Relaxed structures: I4/mmm MoSi2(001) on P-3m1 BaMg2As2(0001)

5 cells of MoSi2(001) on 3 of BaMg2As2(0001), with [110] along [11-20]; the film is strained by +2.7% and −1.2% in the plane and +0.1% along its normal. The learned potential PET-MAD placed the film on the substrate, for up to three pairs of terminations. DFT then relaxed up to 6 Å on each side of the interface, with the rest of the substrate held and the rest of the film rigid, and the same atoms of each slab alone.

The interface (18 As, 9 Ba, 18 Mg, 15 Mo and 30 Si atoms), relaxed in r2SCAN+rVV10:
90
Lattice="4.468 0 0 -2.234 11.6083 0 0 0 48" pbc="T T F"
Mg 2.23 1.292 7.33
Mg -0.004 5.161 7.33
Mg 2.23 9.03 7.33
As -0.003 2.58 7.906
As 2.231 6.449 7.906
As -0.003 10.319 7.906
Ba 0.002 0.005 10.104
Ba 2.236 3.874 10.104
Ba 0.002 7.744 10.104
As 2.234 1.29 12.21
As 0 5.159 12.21
As 2.234 9.029 12.21
Mg 0 2.58 13.008
Mg 2.234 6.449 13.008
Mg 0 10.319 13.008
Mg 2.234 1.29 14.905
Mg 0 5.159 14.905
Mg 2.234 9.029 14.905
As 0 2.58 15.704
As 2.234 6.449 15.704
As 0 10.319 15.704
Ba 0 0 17.821
Ba 2.234 3.869 17.821
Ba 0 7.739 17.821
As 2.234 1.29 19.939
As 0 5.159 19.939
As 2.234 9.029 19.939
Mg 0 2.58 20.737
Mg 2.234 6.449 20.737
Mg 0 10.319 20.737
Mg 2.234 1.29 22.634
Mg 0 5.159 22.634
Mg 2.234 9.029 22.634
As 0 2.58 23.432
As 2.234 6.449 23.432
As 0 10.319 23.432
Ba 0 0.029 25.477
Ba 2.233 3.873 25.577
Ba -0.002 7.689 25.573
As 2.235 1.299 27.434
As -0.005 5.162 27.776
As 2.232 8.849 27.872
Mg -0.001 10.376 28.132
Mg 0.002 2.557 28.444
Mg 2.229 6.23 28.614
Si 2.225 3.533 30.439
Si -0.008 5.665 30.38
Si 2.222 8.338 30.434
Si -0.01 10.434 30.633
Si -0.013 1.068 30.659
Mo 2.225 5.864 31.632
Mo -0.01 3.451 31.731
Mo 2.222 1.148 31.842
Mo -0.01 8.135 31.779
Mo 2.224 10.466 31.84
Si 2.224 3.489 32.99
Si -0.01 5.809 32.984
Si 2.224 8.12 33.027
Si -0.012 1.174 33.096
Si -0.011 10.433 33.083
Si -0.011 3.503 34.336
Si 2.223 5.808 34.332
Si -0.011 8.12 34.339
Si 2.223 1.171 34.36
Si 2.223 10.438 34.37
Mo -0.011 1.165 35.647
Mo 2.223 3.486 35.647
Mo -0.011 5.808 35.647
Mo 2.223 8.129 35.647
Mo -0.011 10.451 35.647
Si 2.223 1.165 36.916
Si -0.011 3.486 36.916
Si 2.223 5.808 36.916
Si -0.011 8.13 36.916
Si 2.223 10.451 36.916
Si -0.01 1.164 38.217
Si 2.224 3.486 38.217
Si -0.01 5.807 38.217
Si 2.224 8.129 38.217
Si -0.01 10.451 38.217
Mo 2.221 1.163 39.475
Mo -0.013 3.485 39.475
Mo 2.221 5.807 39.475
Mo -0.013 8.129 39.475
Mo 2.221 10.45 39.475
Si -0.01 1.163 40.706
Si 2.224 3.485 40.706
Si -0.01 5.807 40.706
Si 2.224 8.129 40.706
Si -0.01 10.45 40.706

The strained slab of I4/mmm MoSi2(001) alone (15 Mo and 30 Si atoms), relaxed in r2SCAN+rVV10:
45
Lattice="4.468 0 0 -2.234 11.6083 0 0 0 24" pbc="T T F"
Si -0.014 1.145 6.939
Si 2.22 3.467 6.939
Si -0.014 5.788 6.939
Si 2.22 8.11 6.939
Si -0.014 10.431 6.939
Mo 2.22 1.145 8.128
Mo -0.014 3.466 8.128
Mo 2.22 5.788 8.128
Mo -0.014 8.11 8.128
Mo 2.22 10.431 8.128
Si -0.014 1.145 9.413
Si 2.22 3.467 9.413
Si -0.014 5.788 9.413
Si 2.22 8.11 9.413
Si -0.014 10.432 9.413
Si 2.22 1.145 10.702
Si -0.014 3.466 10.702
Si 2.22 5.788 10.702
Si -0.014 8.11 10.702
Si 2.22 10.431 10.702
Mo -0.014 1.145 12.003
Mo 2.22 3.466 12.003
Mo -0.014 5.788 12.003
Mo 2.22 8.11 12.003
Mo -0.014 10.431 12.003
Si 2.22 1.145 13.273
Si -0.014 3.467 13.273
Si 2.22 5.788 13.273
Si -0.014 8.11 13.273
Si 2.22 10.432 13.273
Si -0.014 1.144 14.574
Si 2.22 3.466 14.574
Si -0.014 5.788 14.574
Si 2.22 8.109 14.574
Si -0.014 10.431 14.574
Mo 2.218 1.144 15.831
Mo -0.016 3.466 15.831
Mo 2.218 5.787 15.831
Mo -0.016 8.109 15.831
Mo 2.218 10.431 15.831
Si -0.014 1.144 17.063
Si 2.22 3.466 17.063
Si -0.014 5.787 17.063
Si 2.22 8.109 17.063
Si -0.014 10.431 17.063
